Relaxed point defects in TlLaTiO4 (P4/nmm)

Each is one defect in a periodic cell, named by the atoms that it adds and removes. Nearby atoms may have rearranged, and its site needn't be the most stable one. Unless it was free, the lattice is the bulk crystal's, which may come from another functional.

O in place of one Ti atom (La16O65Ti15Tl16, charge -2), loosely relaxed in r2SCAN+rVV10:
112
Lattice="7.5341 7.5341 0 -7.5341 7.5341 0 0 0 14.6601" pbc="T T T"
Tl -2.861 4.768 1.143
Tl 0.92 4.639 1.236
Tl 4.736 4.756 1.176
Tl -2.836 8.487 1.223
Tl 4.809 8.491 1.225
Tl 0.944 12.294 1.205
Tl 0.961 8.461 1.317
Tl -6.553 8.45 1.616
O -1.08 2.919 1.969
O -4.684 6.505 1.987
O -0.862 6.497 1.984
O 2.736 6.633 1.989
O 2.949 10.316 1.985
O -4.518 10.354 1.993
O -1.067 10.443 1.982
O -0.908 13.958 1.986
Ti -0.966 2.836 3.734
Ti -0.957 10.364 3.748
Ti -4.683 6.551 3.765
Ti -0.927 6.563 3.751
Ti 2.821 6.582 3.754
Ti 2.851 10.342 3.752
Ti -4.666 10.357 3.754
Ti -0.943 14.08 3.751
O 0.946 2.819 4.091
O -0.945 8.464 4.142
O 6.585 8.46 4.117
O 0.944 10.351 4.12
O 2.835 4.697 4.203
O -2.809 6.562 4.19
O 4.71 6.569 4.165
O -4.687 8.456 4.201
O 2.831 8.463 4.243
O 2.845 12.216 4.226
O 0.949 14.095 4.232
O -0.94 4.691 4.275
O 0.944 6.574 4.276
O 4.716 10.346 4.303
O -2.817 10.353 4.322
O -0.947 12.225 4.296
La 0.921 0.962 5.849
La 0.963 4.644 5.899
La -2.809 4.703 5.936
La 4.691 4.729 5.939
La -2.811 8.441 5.901
La 4.749 8.427 5.9
La 0.929 8.489 5.876
La 0.952 12.214 5.899
O -0.852 2.756 6.392
O 2.72 2.842 6.396
O -4.628 6.537 6.366
O 2.918 6.537 6.374
O -1.021 6.626 6.372
O 6.514 6.647 6.395
O -0.848 10.294 6.366
O 2.75 10.39 6.375
O -6.565 8.366 8.14
O 0.879 4.84 8.228
O 0.994 8.351 8.203
O -2.84 8.597 8.236
O 4.65 8.562 8.243
O 0.832 12.307 8.236
O -2.694 4.558 8.318
O -2.78 12.141 8.285
La -0.876 6.549 8.744
La -4.814 6.676 8.75
La 2.855 10.29 8.734
La -0.985 10.377 8.733
La 2.801 6.575 8.754
La -0.908 2.752 8.868
La -4.761 10.264 8.854
La -0.85 14.192 8.858
O -2.814 6.578 10.222
O 2.818 12.217 10.215
O 0.929 2.942 10.323
O 4.687 6.575 10.344
O 0.939 10.311 10.297
O 2.831 4.706 10.373
O -0.916 8.455 10.352
O 2.798 8.453 10.413
O 0.943 6.583 10.51
O -4.595 8.396 10.451
O 6.464 8.46 10.452
O -2.805 10.353 10.546
O -0.944 12.217 10.503
O 1.004 14.002 10.541
O -0.973 4.727 10.621
O 4.647 10.375 10.593
Ti -2.878 4.75 10.771
Ti -2.803 8.462 10.84
Ti 0.953 12.182 10.835
Ti 0.972 4.645 10.943
Ti 4.681 4.735 10.88
Ti 0.942 8.46 10.888
Ti 4.709 8.45 10.919
Tl -4.89 6.788 12.378
O -3.309 5.17 12.528
O 4.622 4.875 12.641
O -2.807 8.205 12.637
O 1.149 12.104 12.631
O 1.082 4.525 12.731
O 4.676 8.315 12.712
O -6.254 8.511 12.658
O 0.868 8.605 12.668
Tl 6.701 6.754 12.989
Tl -1.069 3.002 13.1
Tl -0.928 10.449 13.236
Tl -0.973 6.62 13.295
Tl 2.832 6.604 13.408
Tl -4.634 10.414 13.381
Tl 2.843 10.38 13.371
O 0.623 1.382 13.834

O in place of one Ti atom (La16O65Ti15Tl16, charge -4), relaxed in r2SCAN+rVV10:
112
Lattice="7.5341 7.5341 0 -7.5341 7.5341 0 0 0 14.6601" pbc="T T T"
Tl -2.837 4.714 1.097
Tl -2.81 12.256 1.099
Tl 0.941 12.435 1.114
Tl 0.938 4.646 1.218
Tl -2.946 8.464 1.177
Tl 4.835 8.467 1.164
Tl 0.945 8.519 1.288
Tl 0.943 0.967 1.77
O -1.084 2.911 2.014
O -4.638 6.466 1.997
O 2.819 6.544 1.976
O -0.939 6.571 1.974
O -0.998 10.369 1.977
O 2.879 10.395 1.979
O -4.576 10.468 2.015
O -1.018 14.025 1.99
Ti -0.945 6.583 3.742
Ti 2.826 6.58 3.743
Ti -0.951 10.358 3.742
Ti 2.831 10.361 3.743
Ti -0.98 2.846 3.777
Ti -4.687 6.553 3.767
Ti -4.675 10.383 3.776
Ti -0.968 14.09 3.76
O 0.939 2.833 4.143
O -4.694 8.465 4.149
O -0.952 4.71 4.245
O -2.82 6.576 4.227
O 0.94 6.578 4.198
O 4.701 6.576 4.227
O -0.949 8.468 4.186
O 2.827 8.468 4.169
O 6.575 8.465 4.166
O 0.94 10.353 4.162
O -0.952 12.229 4.242
O 0.939 14.103 4.18
O 2.831 4.71 4.265
O -2.817 10.358 4.281
O 4.696 10.358 4.284
O 2.83 12.228 4.265
La -2.821 4.709 5.933
La 0.937 4.691 5.898
La -6.587 8.469 5.862
La -2.839 8.457 5.901
La 0.941 8.47 5.872
La 4.714 8.457 5.899
La -2.82 12.242 5.932
La 0.932 12.237 5.898
O -0.963 6.585 6.348
O -0.89 2.802 6.376
O 2.774 2.782 6.378
O -4.7 6.609 6.371
O 2.845 6.609 6.35
O 6.58 6.59 6.37
O 2.78 10.33 6.356
O -0.9 10.351 6.356
O -6.608 8.407 8.137
O -2.833 4.685 8.243
O 0.951 4.816 8.199
O 0.925 8.414 8.179
O -2.746 8.476 8.208
O 4.66 8.482 8.21
O -2.845 12.216 8.243
O 0.95 12.225 8.215
La -0.933 6.576 8.743
La 2.811 6.57 8.745
La -0.96 10.334 8.736
La 2.838 10.344 8.736
La -0.884 2.735 8.862
La -4.788 6.633 8.858
La -4.768 10.278 8.863
La -0.864 14.181 8.855
O 0.938 2.947 10.319
O 2.791 8.458 10.348
O 0.937 10.304 10.304
O -0.953 4.711 10.403
O 2.831 4.712 10.426
O -2.799 6.569 10.396
O 0.938 6.593 10.424
O 4.678 6.57 10.385
O -4.569 8.443 10.38
O 6.451 8.445 10.421
O -0.916 8.457 10.379
O -2.803 10.353 10.414
O 4.679 10.352 10.41
O -0.95 12.197 10.373
O 2.829 12.192 10.397
O 0.938 13.971 10.484
Ti -2.828 4.702 10.866
Ti 0.938 4.67 10.894
Ti -2.818 8.469 10.885
Ti 0.941 8.459 10.887
Ti 4.684 8.469 10.882
Ti -2.818 12.239 10.865
Ti 0.938 12.18 10.88
O 1.003 1.268 12.628
O -2.836 4.735 12.624
O -2.774 12.284 12.62
O 0.919 4.682 12.691
O -2.756 8.447 12.679
O 4.573 8.441 12.672
O 0.958 8.511 12.663
O 0.922 12.004 12.659
Tl 6.842 6.883 12.81
Tl -4.916 6.845 12.87
Tl -0.854 2.783 13.255
Tl 2.782 2.822 13.311
Tl -0.987 6.576 13.326
Tl 2.877 6.57 13.333
Tl -0.98 10.419 13.386
Tl 2.865 10.414 13.384
O 0.985 1.066 14.126

O in place of one Ti atom (La16O65Ti15Tl16, charge +3, atomic moments summing to 0.9 μB), loosely relaxed in r2SCAN+rVV10:
112
Lattice="7.5341 7.5341 0 -7.5341 7.5341 0 0 0 14.6601" pbc="T T T"
Tl 0.902 8.453 1.144
Tl 0.955 4.685 1.157
Tl -2.844 8.498 1.19
Tl 4.649 8.458 1.304
Tl 0.931 12.201 1.302
Tl -2.848 4.804 1.538
Tl -6.506 8.519 1.467
Tl 4.659 4.684 1.556
O -0.62 2.548 1.945
O -0.822 6.666 1.938
O 2.71 6.673 1.943
O -0.935 10.33 1.946
O 2.874 10.358 1.942
O -4.954 6.871 1.984
O -4.938 10.09 1.985
O -0.525 14.486 2.007
Ti -0.885 2.817 3.733
Ti -0.898 6.624 3.701
Ti 2.808 6.635 3.706
Ti -0.909 10.358 3.712
Ti 2.847 10.372 3.707
Ti 2.813 2.816 3.789
Ti -4.717 6.643 3.78
Ti -0.875 14.191 3.784
O 4.744 6.637 3.995
O -2.781 2.845 4.136
O -4.686 4.746 4.117
O -0.917 4.714 4.079
O 2.841 4.721 4.071
O -2.814 6.612 4.061
O -2.819 10.374 4.133
O -0.904 12.285 4.062
O -0.915 8.492 4.229
O 2.843 8.506 4.227
O 0.971 10.386 4.185
O -0.913 0.983 4.315
O 0.956 2.851 4.266
O 0.957 6.615 4.284
O -4.689 8.496 4.308
O -6.556 6.624 4.36
La 4.718 4.729 5.828
La 0.965 0.998 5.906
La -2.797 4.728 5.902
La 0.951 4.737 5.887
La -2.785 8.475 5.88
La 0.962 8.511 5.873
La 4.709 8.497 5.872
La 0.966 12.242 5.885
O 2.82 2.935 6.339
O 6.465 6.552 6.278
O -0.906 2.952 6.394
O -4.539 6.559 6.391
O -1.043 6.558 6.383
O 2.965 6.589 6.355
O -0.867 10.41 6.361
O 2.824 10.416 6.405
O -6.594 8.366 8.151
O -2.779 12.182 8.229
O 0.95 4.865 8.302
O 0.979 8.396 8.25
O -2.882 8.615 8.258
O 4.819 8.554 8.295
O 0.904 12.419 8.294
O -2.781 4.604 8.395
La 6.567 6.583 8.653
La -4.627 10.384 8.745
La -0.9 2.793 8.764
La -0.892 6.605 8.761
La 2.806 6.601 8.751
La -4.783 6.756 8.763
La -0.965 10.391 8.753
La 2.876 10.399 8.77
O 0.976 2.887 10.247
O -2.808 6.635 10.339
O 2.862 4.729 10.423
O -4.758 4.83 10.4
O 4.709 6.606 10.374
O -0.915 8.489 10.39
O 2.817 8.502 10.435
O 0.96 10.396 10.395
O -0.93 4.731 10.513
O -6.694 6.732 10.534
O 6.67 8.393 10.519
O -0.93 12.29 10.452
O -2.773 2.805 10.574
O 0.963 6.594 10.623
O -4.633 8.534 10.604
O -2.752 10.385 10.563
Ti -2.833 4.761 10.768
Ti 0.981 4.688 10.885
Ti 0.923 8.498 10.921
Ti 0.913 12.206 10.909
Ti 4.722 4.74 10.952
Ti 4.624 8.425 10.955
Ti -2.776 8.483 10.967
O 0.058 0.105 11.347
Tl 1.664 1.959 12.137
O 1.077 4.157 12.636
O -2.94 4.904 12.611
O 4.728 4.856 12.715
O -2.755 8.267 12.747
O 4.673 8.326 12.71
O 0.861 8.642 12.675
O 1.012 12.307 12.688
Tl -4.631 6.49 13.203
Tl -1.368 3.005 13.34
Tl -0.863 6.621 13.299
Tl 2.822 6.372 13.373
Tl 2.665 10.279 13.425
Tl -1.17 10.398 13.407
Tl 6.531 6.542 13.61
O -6.12 8.307 13.894

O in place of one Ti atom (La16O65Ti15Tl16, charge -3, atomic moments summing to 0.9 μB), loosely relaxed in r2SCAN+rVV10:
112
Lattice="7.5341 7.5341 0 -7.5341 7.5341 0 0 0 14.6601" pbc="T T T"
Tl 0.93 12.392 1.112
Tl 0.968 4.718 1.228
Tl -2.866 4.751 1.182
Tl -2.981 8.483 1.158
Tl 4.714 8.49 1.232
Tl -2.761 12.295 1.171
Tl 0.887 8.521 1.318
Tl 0.848 1.038 1.654
O -1.217 2.891 2.013
O -4.843 6.53 1.967
O 2.668 6.547 1.988
O -0.802 6.593 1.984
O -4.526 10.446 1.987
O -1.105 10.361 1.983
O 2.989 10.409 1.995
O -0.871 14.057 1.982
Ti 2.85 2.849 3.746
Ti -4.735 6.574 3.737
Ti -0.944 6.593 3.747
Ti -0.977 10.36 3.744
Ti -1.012 2.853 3.772
Ti 2.793 6.584 3.754
Ti 2.83 10.372 3.756
Ti -0.957 14.098 3.755
O 0.922 2.838 4.052
O -2.846 6.585 4.105
O 4.692 6.577 4.123
O -4.723 8.475 4.133
O 0.928 10.355 4.094
O -0.97 4.715 4.232
O -0.959 8.473 4.206
O 2.816 8.474 4.169
O 6.567 8.472 4.164
O -0.963 12.233 4.226
O 2.813 12.245 4.247
O 2.814 4.707 4.252
O 0.926 6.582 4.291
O -2.838 10.358 4.318
O 0.924 14.117 4.262
O 4.684 10.365 4.354
La 0.935 0.968 5.86
La -2.845 4.75 5.936
La 0.924 4.658 5.898
La 4.694 4.725 5.926
La -2.867 8.439 5.894
La 4.71 8.433 5.9
La 0.926 8.497 5.877
La 0.924 12.228 5.904
O -1.081 6.576 6.345
O 2.932 6.614 6.346
O -0.819 2.817 6.369
O 2.692 2.77 6.372
O -4.625 6.629 6.371
O 6.485 6.57 6.37
O 2.689 10.337 6.352
O -0.844 10.377 6.359
O -6.634 8.352 8.142
O 0.984 4.864 8.196
O 0.888 8.323 8.186
O -2.764 8.549 8.212
O 4.708 8.556 8.21
O 0.978 12.326 8.234
O -2.878 4.636 8.262
O -2.908 12.109 8.255
La -0.935 6.586 8.738
La 2.775 6.552 8.742
La -1.015 10.329 8.74
La 2.857 10.364 8.726
La -0.877 2.698 8.842
La -0.844 14.195 8.846
La -4.797 6.633 8.87
La -4.751 10.282 8.869
O 0.928 10.305 10.217
O 0.939 2.931 10.304
O -0.941 4.693 10.307
O 4.672 6.573 10.298
O 2.784 8.462 10.306
O -0.956 12.207 10.332
O -2.801 6.556 10.387
O -4.579 8.439 10.385
O -0.934 8.463 10.397
O 4.696 10.339 10.431
O 2.822 4.716 10.499
O 0.918 6.589 10.493
O 6.462 8.423 10.483
O -2.812 10.359 10.538
O 2.845 12.183 10.474
O 0.939 13.97 10.559
Ti -2.777 4.68 10.823
Ti 0.918 4.641 10.905
Ti 4.721 4.735 10.861
Ti -2.843 8.455 10.918
Ti 0.937 8.473 10.852
Ti 4.675 8.454 10.863
Ti 0.927 12.161 10.857
O -2.618 4.708 12.602
O 4.834 4.907 12.614
O 0.992 8.622 12.631
O 0.859 11.924 12.631
O 0.776 4.576 12.695
O -2.818 8.343 12.708
O 4.506 8.379 12.65
Tl -0.613 14.448 12.709
O 1.087 1.414 12.874
Tl -4.625 6.445 12.903
Tl -0.988 2.892 13.334
Tl 2.987 2.987 13.285
Tl 2.919 6.596 13.329
Tl -0.87 6.646 13.353
Tl 2.783 10.318 13.382
Tl -0.964 10.417 13.381
O -5.957 8.278 13.965

O in place of one Tl atom (La16O65Ti16Tl15, charge +1), loosely relaxed in r2SCAN+rVV10:
112
Lattice="7.5341 7.5341 0 -7.5341 7.5341 0 0 0 14.6601" pbc="T T T"
Tl 0.896 4.505 1.207
Tl -2.733 4.741 1.234
Tl 4.552 4.691 1.155
Tl 0.923 8.348 1.266
Tl 4.729 8.581 1.271
Tl -3.116 8.41 1.425
O 2.894 2.912 1.943
O 2.716 6.488 1.942
O -0.859 6.596 1.947
O -0.692 13.456 1.874
O -1.093 2.818 1.985
O -4.924 6.258 2.04
O 6.95 7.359 1.987
O -0.646 10.675 1.992
Tl 1.129 12.105 1.983
O 2.715 10.617 2.079
Ti -0.93 2.828 3.737
Ti 2.816 2.847 3.706
Ti -0.913 6.601 3.71
Ti 2.815 6.566 3.697
Ti -4.72 6.59 3.834
Ti 6.629 6.665 3.777
Ti -0.928 10.418 3.791
Ti 2.858 10.353 3.925
O 4.753 6.608 4.034
O -2.823 6.603 4.111
O -4.683 8.483 4.105
O -0.918 8.51 4.127
O 2.831 8.475 4.121
O 0.953 2.857 4.163
O -0.932 4.721 4.177
O 2.842 4.719 4.234
O 0.955 6.601 4.244
O -2.805 10.385 4.153
O -0.933 0.977 4.335
O -2.814 2.838 4.268
O 0.953 10.404 4.267
O -0.915 12.268 4.31
O 0.933 14.123 4.315
O -4.717 4.726 4.361
La 0.976 1.008 5.91
La 0.944 4.706 5.887
La 4.707 4.741 5.884
La -2.761 4.753 5.904
La 4.712 8.441 5.914
La -2.805 8.493 5.873
La 0.931 8.468 5.887
La 0.917 12.257 5.951
O -4.646 6.701 6.332
O 2.808 10.271 6.31
O -0.864 2.926 6.409
O -0.985 6.603 6.36
O 2.925 6.646 6.361
O 6.51 6.589 6.366
O -4.72 10.318 6.359
O -0.934 10.344 6.351
O -2.888 4.685 8.24
O 1.01 4.793 8.248
O 0.912 8.435 8.241
O -2.774 8.535 8.241
O -2.851 12.194 8.244
O -6.629 8.434 8.26
O 4.758 8.539 8.263
O 0.996 12.295 8.27
La -0.949 2.831 8.77
La -4.701 6.61 8.759
La -0.913 6.625 8.767
La 2.816 6.578 8.768
La 6.603 6.622 8.77
La -4.672 10.389 8.766
La -0.962 10.35 8.766
La 2.854 10.375 8.761
O 0.955 2.835 10.38
O -0.936 4.725 10.386
O -2.813 6.607 10.387
O 4.715 6.606 10.394
O -4.694 8.49 10.389
O 2.832 8.49 10.385
O 0.953 10.373 10.379
O -0.931 12.256 10.389
O -0.935 0.955 10.48
O -2.823 2.84 10.472
O -4.702 4.722 10.462
O 2.839 4.72 10.48
O -6.58 6.602 10.468
O 0.953 6.609 10.495
O -0.933 8.488 10.473
O -2.814 10.368 10.484
Ti -2.814 4.731 10.913
Ti 0.942 4.71 10.905
Ti -6.573 8.492 10.889
Ti -2.826 8.475 10.924
Ti 0.961 8.505 10.914
Ti 4.703 8.482 10.913
Ti 0.942 12.244 10.901
Ti -2.802 12.263 10.919
O 0.881 4.629 12.667
O -2.769 4.787 12.676
O -2.881 8.41 12.689
O 4.636 8.433 12.679
O -6.515 8.542 12.662
O 1.024 8.581 12.677
O 0.891 12.193 12.682
O -2.736 12.319 12.68
Tl 2.809 6.591 13.346
Tl -0.908 2.753 13.378
Tl -4.8 6.592 13.443
Tl -0.968 6.593 13.363
Tl -4.737 10.308 13.361
Tl -0.944 10.371 13.441
Tl 2.82 10.389 13.402
Tl -0.887 14.147 13.43

O in place of one Tl atom (La16O65Ti16Tl15, charge -1), loosely relaxed in r2SCAN+rVV10:
112
Lattice="7.5341 7.5341 0 -7.5341 7.5341 0 0 0 14.6601" pbc="T T T"
Tl 4.575 4.659 1.109
Tl 1.173 12.149 1.116
Tl -2.758 4.742 1.228
Tl 4.659 8.584 1.183
Tl 0.908 4.505 1.32
Tl 0.896 8.447 1.346
Tl -3.007 8.471 1.324
O -0.844 13.471 1.936
O -1.128 2.806 2.011
O -4.712 6.459 1.985
O 2.72 6.527 1.974
O -0.859 6.629 1.981
O 6.809 7.404 1.972
O -4.622 10.419 1.983
O -1.048 10.43 1.966
O 2.993 10.456 2.029
Ti -4.72 6.589 3.736
Ti -0.925 6.61 3.746
Ti 2.826 6.588 3.73
Ti 6.636 6.636 3.741
Ti -4.706 10.36 3.745
Ti -0.957 10.408 3.725
Ti -0.956 2.81 3.762
Ti 2.854 10.382 3.787
O 4.747 6.616 4.116
O 0.95 10.376 4.14
O 0.947 2.854 4.171
O -0.935 4.72 4.192
O -2.819 6.605 4.175
O -4.688 8.479 4.183
O -0.931 8.499 4.209
O 2.834 8.482 4.177
O -2.817 2.837 4.344
O -4.699 4.726 4.304
O 2.836 4.721 4.253
O -6.595 6.595 4.292
O 0.953 6.61 4.272
O -2.825 10.37 4.278
O -0.937 12.249 4.294
O -0.934 0.974 4.372
La 0.933 4.708 5.887
La 4.723 4.747 5.879
La -2.787 4.753 5.897
La -6.551 8.509 5.904
La -2.819 8.474 5.884
La 0.951 8.514 5.883
La 4.69 8.453 5.905
La 0.93 12.226 5.898
O 2.763 2.792 6.404
O -0.839 2.925 6.437
O -0.995 6.584 6.396
O 2.924 6.637 6.394
O 6.527 6.57 6.413
O -4.638 6.669 6.42
O 2.739 10.312 6.403
O -0.856 10.359 6.418
O -2.879 4.656 8.274
O 1.02 4.805 8.275
O -6.628 8.427 8.286
O 0.91 8.398 8.272
O -2.775 8.557 8.274
O 4.765 8.573 8.281
O -2.872 12.164 8.263
O 1.003 12.319 8.279
La -0.952 2.83 8.769
La -4.715 6.589 8.767
La -0.902 6.628 8.763
La 2.806 6.593 8.761
La -0.96 10.344 8.766
La -4.672 10.385 8.77
La 2.858 10.382 8.764
La -0.909 14.151 8.762
O 0.954 2.837 10.385
O -0.928 4.725 10.379
O -2.809 6.607 10.376
O 4.718 6.601 10.356
O -4.696 8.487 10.408
O 2.834 8.488 10.403
O 0.954 10.368 10.378
O -0.932 12.254 10.374
O -0.928 0.951 10.477
O -2.814 2.837 10.523
O -4.696 4.719 10.503
O 2.835 4.723 10.498
O -6.58 6.606 10.498
O 0.952 6.604 10.524
O -0.929 8.487 10.485
O -2.813 10.369 10.519
Ti 0.96 0.963 10.893
Ti -2.798 4.738 10.909
Ti 0.941 4.707 10.911
Ti 4.735 4.737 10.908
Ti -2.819 8.474 10.912
Ti 0.962 8.501 10.913
Ti 4.714 8.466 10.894
Ti 0.936 12.243 10.895
O 1.006 1.034 12.669
O 0.865 4.613 12.677
O -2.722 4.829 12.67
O 4.809 4.829 12.665
O -2.874 8.385 12.679
O 4.664 8.364 12.657
O 1.018 8.591 12.679
O 0.852 12.17 12.657
Tl 2.872 10.37 13.299
Tl -0.91 2.776 13.411
Tl -4.738 6.627 13.391
Tl -0.929 6.6 13.411
Tl 2.821 6.594 13.389
Tl -4.729 10.333 13.353
Tl -0.948 10.372 13.422
Tl -0.885 14.173 13.465

O in place of one Tl atom (La16O65Ti16Tl15, charge -2, atomic moments summing to 0.9 μB), loosely relaxed in r2SCAN+rVV10:
112
Lattice="7.5341 7.5341 0 -7.5341 7.5341 0 0 0 14.6601" pbc="T T T"
O 0.992 1.014 0.151
Tl -2.832 4.704 1.188
Tl 4.705 4.711 1.187
Tl 0.939 4.509 1.306
Tl -3.017 8.476 1.311
Tl 0.937 8.464 1.279
Tl 4.892 8.47 1.309
Tl 0.935 12.404 1.302
O -1.042 2.91 2.011
O -4.633 6.494 2.005
O -0.954 6.567 1.975
O 2.839 6.562 1.979
O -0.976 10.383 1.978
O 2.857 10.383 1.977
O -4.606 10.456 2.013
O -1.019 14.034 2.007
Ti -0.946 6.584 3.734
Ti 2.828 6.583 3.738
Ti -0.948 10.362 3.738
Ti 2.83 10.361 3.736
Ti -0.945 2.823 3.76
Ti -4.711 6.588 3.754
Ti -4.707 10.358 3.762
Ti -0.94 14.124 3.756
O 0.941 2.837 4.217
O -2.822 6.588 4.241
O 0.941 6.594 4.21
O 4.705 6.589 4.245
O -4.696 8.473 4.216
O -0.939 8.472 4.2
O 2.822 8.472 4.197
O 6.579 8.473 4.223
O 0.941 10.352 4.193
O -0.943 12.236 4.25
O 0.942 14.109 4.233
O -0.942 4.711 4.251
O 2.826 4.711 4.258
O -2.821 10.356 4.263
O 4.703 10.359 4.26
O 2.824 12.235 4.253
La -2.822 4.711 5.89
La 0.941 4.725 5.896
La -6.591 8.474 5.902
La -2.81 8.464 5.896
La 0.945 8.479 5.892
La 4.69 8.476 5.895
La -2.824 12.24 5.889
La 0.937 12.211 5.896
O -0.92 2.821 6.4
O 2.805 2.806 6.4
O -4.707 6.597 6.4
O -0.931 6.609 6.404
O 2.819 6.616 6.405
O 6.587 6.594 6.399
O -0.916 10.335 6.403
O 2.798 10.337 6.403
O -2.829 4.684 8.244
O 4.696 4.698 8.245
O 0.952 4.765 8.254
O -6.59 8.456 8.284
O -2.781 8.485 8.253
O 0.928 8.465 8.271
O 4.673 8.493 8.251
O 0.948 12.204 8.252
La -0.966 2.846 8.766
La -4.68 6.547 8.766
La -0.931 6.597 8.784
La 2.804 6.612 8.786
La -0.942 10.346 8.781
La 2.817 10.344 8.783
La -4.675 10.385 8.764
La -0.958 14.105 8.762
O 0.946 2.836 10.355
O -0.941 4.711 10.43
O 2.825 4.715 10.445
O -2.817 6.589 10.425
O 4.703 6.59 10.414
O -4.693 8.471 10.359
O 6.578 8.472 10.368
O -0.94 12.235 10.422
O 2.824 12.228 10.444
O 0.943 14.109 10.374
O 0.939 6.589 10.487
O -0.941 8.472 10.476
O 2.823 8.473 10.469
O -2.817 10.356 10.456
O 0.938 10.354 10.464
O 4.701 10.354 10.451
Ti -6.591 8.475 10.757
Ti -2.824 4.708 10.936
Ti 0.94 4.693 10.926
Ti -2.835 8.469 10.926
Ti 4.716 8.469 10.921
Ti -2.82 12.246 10.933
Ti 0.94 12.247 10.922
Ti 0.943 8.474 10.966
O 0.945 0.95 12.516
O 0.927 4.648 12.689
O -2.818 4.726 12.684
O 4.742 4.749 12.681
O -2.865 8.447 12.689
O 4.729 8.44 12.685
O 0.952 8.492 12.723
O 0.922 12.258 12.686
Tl -1.006 6.527 13.401
Tl 2.875 6.531 13.398
Tl -1.003 10.409 13.396
Tl 2.889 10.42 13.391
Tl -0.766 2.643 13.617
Tl -4.892 6.777 13.623
Tl 6.758 6.76 13.586
Tl -4.866 10.2 13.599

O in place of one Tl atom (La16O65Ti16Tl15, charge -4, atomic moments summing to 0.5 μB), loosely relaxed in r2SCAN+rVV10:
112
Lattice="7.5341 7.5341 0 -7.5341 7.5341 0 0 0 14.6601" pbc="T T T"
O 0.965 1.013 0.354
Tl -2.826 4.716 1.113
Tl 4.712 4.721 1.114
Tl 0.942 8.448 1.199
Tl -2.86 8.477 1.301
Tl 4.731 8.477 1.284
Tl 0.939 4.573 1.388
Tl 0.941 12.294 1.352
O -1.13 2.913 2.023
O -4.609 6.463 2.018
O 2.808 6.536 1.99
O 6.482 6.484 2.018
O -0.924 6.558 1.987
O -0.999 10.396 1.994
O 2.881 10.416 1.995
O -4.527 10.469 2.026
Ti -0.942 6.581 3.746
Ti 2.824 6.578 3.749
Ti -0.958 2.815 3.754
Ti -4.71 6.588 3.751
Ti 6.59 6.591 3.753
Ti -4.698 10.352 3.756
Ti -0.953 10.366 3.752
Ti 2.834 10.367 3.752
O 0.939 2.834 4.174
O -0.945 4.707 4.248
O -2.817 6.587 4.236
O 0.94 6.585 4.227
O 4.699 6.587 4.241
O -4.692 8.471 4.214
O -0.939 8.472 4.195
O 2.82 8.472 4.181
O 6.574 8.471 4.23
O 0.941 10.362 4.182
O 0.94 14.112 4.226
O 2.826 4.707 4.264
O -2.818 10.356 4.291
O 4.698 10.357 4.292
O -0.947 12.238 4.257
O 2.827 12.238 4.271
La -2.82 4.718 5.885
La 0.939 4.704 5.885
La 4.709 4.717 5.886
La -6.588 8.478 5.884
La -2.816 8.459 5.887
La 0.945 8.483 5.876
La 4.688 8.463 5.887
La 0.935 12.225 5.888
O -0.895 2.822 6.386
O 2.778 2.805 6.385
O -4.697 6.604 6.387
O -0.951 6.602 6.377
O 2.833 6.62 6.379
O 6.578 6.591 6.39
O -0.899 10.339 6.378
O 2.779 10.327 6.378
O -2.832 4.682 8.215
O 0.951 4.775 8.213
O -6.601 8.443 8.232
O 0.932 8.447 8.218
O -2.78 8.498 8.212
O 4.679 8.5 8.212
O -2.835 12.217 8.217
O 0.949 12.226 8.214
La -0.966 2.838 8.762
La -4.7 6.567 8.762
La -0.925 6.602 8.763
La 2.807 6.601 8.764
La -0.942 10.343 8.763
La 2.824 10.347 8.761
La -4.685 10.372 8.761
La -0.949 14.108 8.764
O 0.943 2.847 10.313
O -4.684 8.473 10.331
O 6.568 8.474 10.344
O -0.943 4.718 10.391
O 2.826 4.719 10.405
O -2.813 6.589 10.382
O 0.941 6.599 10.431
O 4.696 6.59 10.382
O -0.933 8.472 10.412
O 2.815 8.473 10.4
O 0.941 10.344 10.38
O -2.813 10.357 10.418
O 4.695 10.356 10.414
O -0.941 12.226 10.39
O 2.826 12.224 10.401
O 0.942 14.1 10.362
Ti 0.944 0.942 10.754
Ti -2.825 4.709 10.915
Ti 0.94 4.703 10.913
Ti -2.824 8.469 10.917
Ti 0.943 8.477 10.941
Ti 4.705 8.471 10.917
Ti -2.821 12.245 10.917
Ti 0.942 12.229 10.911
O 0.956 0.987 12.469
O 0.94 12.083 12.645
O -2.817 4.727 12.651
O 4.725 4.736 12.652
O 0.931 4.773 12.653
O -2.734 8.447 12.656
O 0.951 8.506 12.69
O 4.597 8.455 12.654
Tl -1.047 6.481 13.401
Tl 2.933 6.478 13.396
Tl -1.045 10.468 13.399
Tl 2.93 10.467 13.396
Tl -0.625 2.522 13.949
Tl 2.526 2.528 13.944
Tl -5.04 6.928 14.001
Tl -0.591 14.472 14.01
